Relaxed structures: I-42d CuBS2(101) on P21/c TaON(100)

2 cells of CuBS2(101) on 2 of TaON(100), with [010] along [010]; the film is strained by +1.1% and +0.5% in the plane and −0.7% along its normal. The learned potential PET-MAD placed the film on the substrate, for up to three pairs of terminations. DFT then relaxed up to 6 Å on each side of the interface, with the rest of the substrate held and the rest of the film rigid, and the same atoms of each slab alone.

The interface (20 B, 20 Cu, 32 N, 32 O, 40 S and 32 Ta atoms), relaxed in r2SCAN+rVV10:
176
Lattice="5.0313 0 0 0 10.3478 0 0 0 56" pbc="T T F"
O 1.169 0.209 7.416
O 1.349 2.797 7.415
O 1.169 5.383 7.416
O 1.349 7.971 7.415
Ta 2.158 1.402 8.558
Ta 0.357 3.987 8.561
Ta 2.158 6.575 8.558
Ta 0.357 9.161 8.561
N 3.767 0.172 9.149
N 3.767 5.346 9.149
N 3.779 2.757 9.151
N 3.779 7.931 9.151
N 1.295 0.059 9.903
N 1.22 2.645 9.903
N 1.295 5.233 9.903
N 1.22 7.819 9.903
Ta 4.754 1.399 10.518
Ta 2.793 3.986 10.515
Ta 4.754 6.573 10.518
Ta 2.793 9.16 10.515
O 3.395 2.288 11.643
O 4.152 4.875 11.642
O 3.395 7.462 11.643
O 4.152 10.049 11.642
O 0.858 1.373 12.296
O 1.659 3.96 12.295
O 0.858 6.547 12.296
O 1.659 9.134 12.295
Ta 2.291 2.242 13.4
Ta 0.225 4.829 13.4
Ta 2.291 7.416 13.4
Ta 0.225 10.003 13.4
N 3.742 0.995 14.131
N 3.805 3.582 14.131
N 3.742 6.169 14.131
N 3.805 8.756 14.131
N 1.29 0.886 14.69
N 1.226 3.473 14.69
N 1.29 6.06 14.69
N 1.226 8.647 14.69
Ta 4.807 2.226 15.422
Ta 2.74 4.813 15.422
Ta 4.807 7.4 15.422
Ta 2.74 9.987 15.422
O 4.168 0.496 16.546
O 3.379 3.083 16.546
O 4.168 5.67 16.546
O 3.379 8.257 16.546
O 0.864 2.208 17.164
O 1.652 4.795 17.164
O 0.864 7.382 17.164
O 1.652 9.969 17.164
Ta 0.225 0.478 18.288
Ta 2.291 3.065 18.288
Ta 0.225 5.652 18.288
Ta 2.291 8.239 18.288
N 3.742 1.818 19.019
N 3.805 4.405 19.019
N 3.742 6.992 19.019
N 3.805 9.579 19.019
N 1.29 1.709 19.578
N 1.226 4.296 19.578
N 1.29 6.883 19.578
N 1.226 9.47 19.578
Ta 2.74 0.463 20.31
Ta 4.807 3.049 20.31
Ta 2.74 5.636 20.31
Ta 4.807 8.223 20.31
O 4.182 1.317 21.405
O 3.373 3.914 21.427
O 4.172 6.497 21.442
O 3.37 9.064 21.423
O 1.646 0.43 22.058
O 0.875 3.027 22.056
O 1.641 5.608 22.078
O 0.873 8.188 22.078
Ta 0.244 1.308 23.153
Ta 2.254 3.899 23.183
Ta 0.287 6.492 23.22
Ta 2.269 9.042 23.186
N 3.808 0.04 23.758
N 3.725 2.626 23.763
N 3.806 5.237 23.846
N 3.753 7.804 23.873
N 1.228 2.55 24.534
N 1.237 10.318 24.524
N 1.283 5.144 24.588
N 1.317 7.73 24.565
Ta 2.8 1.298 25.074
Ta 4.699 3.917 25.116
Ta 4.717 9.128 25.136
Ta 2.907 6.488 25.261
O 3.606 2.593 26.244
O 3.587 10.241 26.243
O 3.916 5.115 26.347
O 4.105 7.666 26.332
Cu 0.234 7.46 27.842
Cu 3.214 2.466 28.143
S 2.094 6.48 28.224
S 5.011 1.219 28.343
Cu 0.736 4.969 29.132
Cu 3.338 10.279 29.111
S 1.868 3.114 29.692
S 4.29 8.312 29.656
B 2.97 6.876 29.923
B 0.607 1.637 30.03
S 4.029 5.249 30.426
S 1.619 0.028 30.532
B 0.592 8.798 31.046
B 3.13 3.647 31.063
S 4.382 2.189 31.412
S 1.81 7.34 31.39
Cu 3.127 0.444 32.132
Cu 0.534 5.605 32.072
S 2.121 4.063 32.673
S 4.637 9.22 32.673
Cu 0.608 2.467 33.228
Cu 3.123 7.641 33.228
S 1.858 0.735 33.978
S 4.373 5.909 33.978
B 3.111 4.452 34.299
B 0.596 9.626 34.299
S 4.096 2.854 34.837
S 1.58 8.028 34.837
B 3.113 1.258 35.378
B 0.598 6.432 35.378
S 1.857 4.973 35.696
S 4.373 10.147 35.696
Cu 0.61 3.238 36.446
Cu 3.126 8.412 36.446
S 2.12 1.645 37
S 4.635 6.819 37
Cu 0.608 0.05 37.555
Cu 3.123 5.224 37.555
S 4.373 3.493 38.304
S 1.858 8.666 38.304
B 3.111 2.035 38.625
B 0.596 7.21 38.625
S 4.096 0.438 39.163
S 1.58 5.612 39.163
B 0.598 4.016 39.704
B 3.113 9.19 39.704
S 1.857 2.556 40.022
S 4.373 7.73 40.022
Cu 0.61 0.822 40.772
Cu 3.126 5.996 40.772
S 4.635 4.403 41.326
S 2.12 9.577 41.326
Cu 3.123 2.808 41.881
Cu 0.608 7.982 41.881
S 4.373 1.076 42.63
S 1.858 6.25 42.63
B 0.596 4.793 42.951
B 3.111 9.967 42.951
S 1.58 3.195 43.489
S 4.096 8.369 43.489
B 0.594 1.593 44.02
B 3.109 6.767 44.02
S 1.849 0.143 44.343
S 4.365 5.317 44.343
Cu 3.125 3.589 45.144
Cu 0.609 8.763 45.144
S 4.641 1.968 45.632
S 2.126 7.141 45.632
Cu 3.057 0.459 46.229
Cu 0.541 5.633 46.229
S 1.772 3.894 46.941
S 4.288 9.067 46.941
B 0.563 2.291 47.279
B 3.078 7.465 47.279
B 3.373 4.243 47.753
B 0.857 9.417 47.753
S 1.566 0.782 47.95
S 4.082 5.956 47.95
S 4.33 2.886 48.568
S 1.814 8.06 48.568

The strained slab of I-42d CuBS2(101) alone (20 B, 20 Cu and 40 S atoms), relaxed in r2SCAN+rVV10:
80
Lattice="5.0313 0 0 0 10.3478 0 0 0 33.6" pbc="T T F"
S 4.942 1.192 6.609
S 2.427 6.366 6.609
Cu 3.182 2.314 6.75
Cu 0.667 7.488 6.75
Cu 0.813 5.076 7.583
Cu 3.329 10.25 7.583
S 1.787 3.132 8.106
S 4.303 8.306 8.106
B 0.524 1.626 8.365
B 3.039 6.8 8.365
S 1.568 0.04 8.913
S 4.083 5.214 8.913
B 3.117 3.622 9.483
B 0.601 8.796 9.483
S 4.354 2.159 9.81
S 1.838 7.332 9.81
Cu 3.092 0.423 10.531
Cu 0.576 5.597 10.531
S 2.115 4.034 11.098
S 4.631 9.208 11.098
Cu 0.6 2.445 11.651
Cu 3.116 7.618 11.651
S 1.85 0.713 12.4
S 4.366 5.887 12.4
B 3.104 4.43 12.721
B 0.588 9.604 12.721
S 4.088 2.832 13.259
S 1.572 8.006 13.259
B 3.106 1.236 13.8
B 0.59 6.41 13.8
S 1.85 4.95 14.118
S 4.365 10.124 14.118
Cu 0.603 3.216 14.868
Cu 3.118 8.39 14.868
S 2.112 1.623 15.422
S 4.628 6.797 15.422
Cu 0.6 0.028 15.977
Cu 3.116 5.202 15.977
S 4.366 3.47 16.726
S 1.85 8.644 16.726
B 3.104 2.013 17.047
B 0.588 7.187 17.047
S 4.088 0.415 17.585
S 1.572 5.589 17.585
B 0.59 3.993 18.126
B 3.106 9.167 18.126
S 1.85 2.534 18.444
S 4.365 7.708 18.444
Cu 0.603 0.799 19.195
Cu 3.118 5.973 19.195
S 4.628 4.38 19.749
S 2.112 9.554 19.749
Cu 3.116 2.786 20.303
Cu 0.6 7.96 20.303
S 4.366 1.054 21.052
S 1.85 6.228 21.052
B 0.588 4.771 21.373
B 3.104 9.945 21.373
S 1.572 3.173 21.911
S 4.088 8.347 21.911
B 0.586 1.571 22.442
B 3.102 6.745 22.442
S 1.842 0.121 22.765
S 4.357 5.295 22.765
Cu 3.117 3.567 23.567
Cu 0.602 8.741 23.567
S 4.634 1.945 24.054
S 2.118 7.119 24.054
Cu 3.049 0.436 24.651
Cu 0.534 5.61 24.651
S 1.764 3.871 25.363
S 4.28 9.045 25.363
B 0.555 2.269 25.701
B 3.071 7.443 25.701
B 3.365 4.22 26.175
B 0.85 9.394 26.175
S 1.559 0.759 26.372
S 4.074 5.933 26.372
S 4.322 2.864 26.99
S 1.806 8.037 26.99

The interface (20 B, 20 Cu, 32 N, 32 O, 40 S and 32 Ta atoms), relaxed in r2SCAN+rVV10:
176
Lattice="5.0313 0 0 0 10.3478 0 0 0 56" pbc="T T F"
O 1.169 0.209 7.545
O 1.349 2.797 7.544
O 1.169 5.383 7.545
O 1.349 7.971 7.544
Ta 2.158 1.402 8.686
Ta 0.357 3.987 8.689
Ta 2.158 6.575 8.686
Ta 0.357 9.161 8.689
N 3.767 0.172 9.277
N 3.779 2.757 9.28
N 3.767 5.346 9.277
N 3.779 7.931 9.28
N 1.295 0.059 10.031
N 1.22 2.645 10.032
N 1.295 5.233 10.031
N 1.22 7.819 10.032
Ta 4.754 1.399 10.646
Ta 2.793 3.986 10.644
Ta 4.754 6.573 10.646
Ta 2.793 9.16 10.644
O 3.395 2.288 11.772
O 4.152 4.875 11.771
O 3.395 7.462 11.772
O 4.152 10.049 11.771
O 0.858 1.373 12.425
O 1.659 3.96 12.423
O 0.858 6.547 12.425
O 1.659 9.134 12.423
Ta 2.291 2.242 13.528
Ta 0.225 4.829 13.528
Ta 2.291 7.416 13.528
Ta 0.225 10.003 13.528
N 3.742 0.995 14.26
N 3.805 3.582 14.26
N 3.742 6.169 14.26
N 3.805 8.756 14.26
N 1.29 0.886 14.819
N 1.226 3.473 14.819
N 1.29 6.06 14.819
N 1.226 8.647 14.819
Ta 4.807 2.226 15.55
Ta 2.74 4.813 15.55
Ta 4.807 7.4 15.55
Ta 2.74 9.987 15.55
O 4.168 0.496 16.674
O 3.379 3.083 16.674
O 4.168 5.67 16.674
O 3.379 8.257 16.674
O 0.864 2.208 17.292
O 1.652 4.795 17.292
O 0.864 7.382 17.292
O 1.652 9.969 17.292
Ta 0.225 0.478 18.416
Ta 2.291 3.065 18.416
Ta 0.225 5.652 18.416
Ta 2.291 8.239 18.416
N 3.742 1.818 19.148
N 3.805 4.405 19.148
N 3.742 6.992 19.148
N 3.805 9.579 19.148
N 1.29 1.709 19.707
N 1.226 4.296 19.707
N 1.29 6.883 19.707
N 1.226 9.47 19.707
Ta 2.74 0.463 20.438
Ta 4.807 3.049 20.438
Ta 2.74 5.636 20.438
Ta 4.807 8.223 20.438
O 4.195 1.309 21.531
O 3.364 3.902 21.532
O 4.153 6.522 21.576
O 3.378 9.056 21.584
O 1.67 0.425 22.189
O 0.878 3.026 22.172
O 1.628 5.614 22.194
O 0.869 8.204 22.219
Ta 0.272 1.302 23.273
Ta 2.287 3.89 23.282
Ta 0.237 6.493 23.325
Ta 2.283 9.039 23.361
N 3.835 0.063 23.917
N 3.763 2.634 23.887
N 3.81 5.214 23.893
N 3.754 7.814 24.207
N 1.328 2.541 24.629
N 1.225 10.313 24.63
N 1.246 5.128 24.667
N 1.252 7.708 24.671
Ta 4.732 3.853 25.223
Ta 2.881 1.327 25.27
Ta 2.737 6.377 25.322
Ta 4.787 9.169 25.34
O 4.107 2.312 26.338
O 3.695 4.949 26.341
O 3.367 10.061 26.269
O 2.934 7.293 26.976
S 0.058 8.631 27.889
S 2.107 3.701 28.162
B 3.569 7.371 28.229
S 1.978 0.661 28.71
S 4.546 5.765 28.804
B 1.214 2.35 29.018
B 1.142 9.365 29.321
B 3.496 4.297 29.372
S 4.616 2.667 29.724
S 2.393 7.928 29.694
Cu 3.504 0.87 30.399
Cu 1.044 6.222 30.38
S 0.076 9.732 30.932
S 2.527 4.617 31.02
Cu 1.009 2.957 31.434
Cu 3.604 8.162 31.553
S 2.291 1.243 32.267
S 4.826 6.429 32.28
B 3.553 4.982 32.602
B 1.037 10.132 32.582
S 4.542 3.369 33.134
S 2.026 8.543 33.134
B 3.559 1.773 33.675
B 1.044 6.947 33.675
S 4.819 0.314 33.993
S 2.303 5.488 33.993
Cu 1.056 3.753 34.743
Cu 3.572 8.927 34.743
S 2.566 2.16 35.297
S 0.05 7.334 35.297
Cu 1.054 0.566 35.851
Cu 3.57 5.739 35.851
S 4.819 4.008 36.601
S 2.304 9.182 36.601
B 3.557 2.551 36.922
B 1.042 7.725 36.922
S 4.542 0.953 37.46
S 2.026 6.127 37.46
B 1.044 4.531 38.001
B 3.559 9.705 38.001
S 2.303 3.071 38.319
S 4.819 8.245 38.319
Cu 1.056 1.337 39.069
Cu 3.572 6.511 39.069
S 0.05 4.918 39.623
S 2.566 10.092 39.623
Cu 3.57 3.323 40.178
Cu 1.054 8.497 40.178
S 4.819 1.591 40.927
S 2.304 6.765 40.927
B 3.557 0.134 41.248
B 1.042 5.308 41.248
S 2.026 3.71 41.786
S 4.542 8.884 41.786
B 1.044 2.114 42.327
B 3.559 7.288 42.327
S 2.303 0.655 42.645
S 4.819 5.829 42.645
Cu 3.572 4.094 43.395
Cu 1.056 9.268 43.395
S 0.061 2.509 43.948
S 2.577 7.683 43.948
Cu 3.554 0.946 44.5
Cu 1.039 6.12 44.5
S 2.291 4.381 45.243
S 4.806 9.555 45.243
B 1.052 2.914 45.566
B 3.567 8.088 45.566
S 2.029 1.321 46.122
S 4.544 6.495 46.122
B 3.509 4.911 46.681
B 0.994 10.085 46.681
S 4.757 3.397 46.933
S 2.242 8.571 46.933
Cu 3.809 1.453 47.448
Cu 1.293 6.627 47.448
Cu 1.129 4.224 48.276
Cu 3.645 9.398 48.276
S 0.368 0.178 48.434
S 2.884 5.352 48.434

The strained slab of I-42d CuBS2(101) alone (20 B, 20 Cu and 40 S atoms), relaxed in r2SCAN+rVV10:
80
Lattice="5.0313 0 0 0 10.3478 0 0 0 33.6" pbc="T T F"
S 2.261 3.643 6.61
S 4.777 8.817 6.609
S 2.003 0.588 7.24
S 4.519 5.762 7.239
B 1.298 2.306 7.439
B 3.814 7.48 7.438
B 3.516 4.253 7.897
B 1 9.427 7.896
S 4.726 2.66 8.241
S 2.21 7.834 8.241
Cu 3.498 0.924 8.933
Cu 0.982 6.098 8.933
S 2.555 4.573 9.545
S 0.039 9.747 9.545
Cu 1.026 2.951 10.023
Cu 3.542 8.126 10.022
S 2.29 1.231 10.825
S 4.806 6.405 10.824
B 3.543 4.955 11.153
B 1.027 10.129 11.153
S 4.535 3.352 11.689
S 2.019 8.525 11.689
B 3.552 1.756 12.23
B 1.036 6.929 12.23
S 4.812 0.296 12.548
S 2.296 5.47 12.548
Cu 1.049 3.736 13.298
Cu 3.565 8.909 13.298
S 2.559 2.143 13.852
S 0.043 7.316 13.852
Cu 1.047 0.548 14.406
Cu 3.562 5.722 14.406
S 4.812 3.99 15.155
S 2.297 9.164 15.155
B 3.55 2.533 15.477
B 1.035 7.707 15.477
S 4.535 0.935 16.015
S 2.019 6.109 16.015
B 1.036 4.513 16.556
B 3.552 9.687 16.556
S 2.296 3.054 16.874
S 4.812 8.228 16.874
Cu 1.049 1.319 17.624
Cu 3.565 6.493 17.624
S 0.043 4.9 18.178
S 2.559 10.074 18.178
Cu 3.562 3.305 18.732
Cu 1.047 8.479 18.732
S 4.812 1.574 19.482
S 2.297 6.748 19.482
B 3.55 0.117 19.803
B 1.035 5.29 19.803
S 2.019 3.693 20.341
S 4.535 8.867 20.341
B 1.036 2.097 20.882
B 3.552 7.271 20.882
S 2.296 0.637 21.2
S 4.812 5.811 21.2
Cu 3.565 4.077 21.95
Cu 1.049 9.251 21.95
S 0.054 2.492 22.503
S 2.57 7.666 22.503
Cu 3.547 0.928 23.055
Cu 1.032 6.102 23.055
S 2.284 4.364 23.798
S 4.799 9.537 23.798
B 1.045 2.897 24.121
B 3.56 8.071 24.121
S 2.022 1.303 24.677
S 4.537 6.477 24.677
B 3.502 4.893 25.236
B 0.987 10.067 25.236
S 4.75 3.379 25.488
S 2.235 8.553 25.488
Cu 3.802 1.435 26.003
Cu 1.286 6.609 26.003
Cu 1.122 4.206 26.831
Cu 3.638 9.38 26.831
S 0.361 0.16 26.989
S 2.877 5.334 26.989
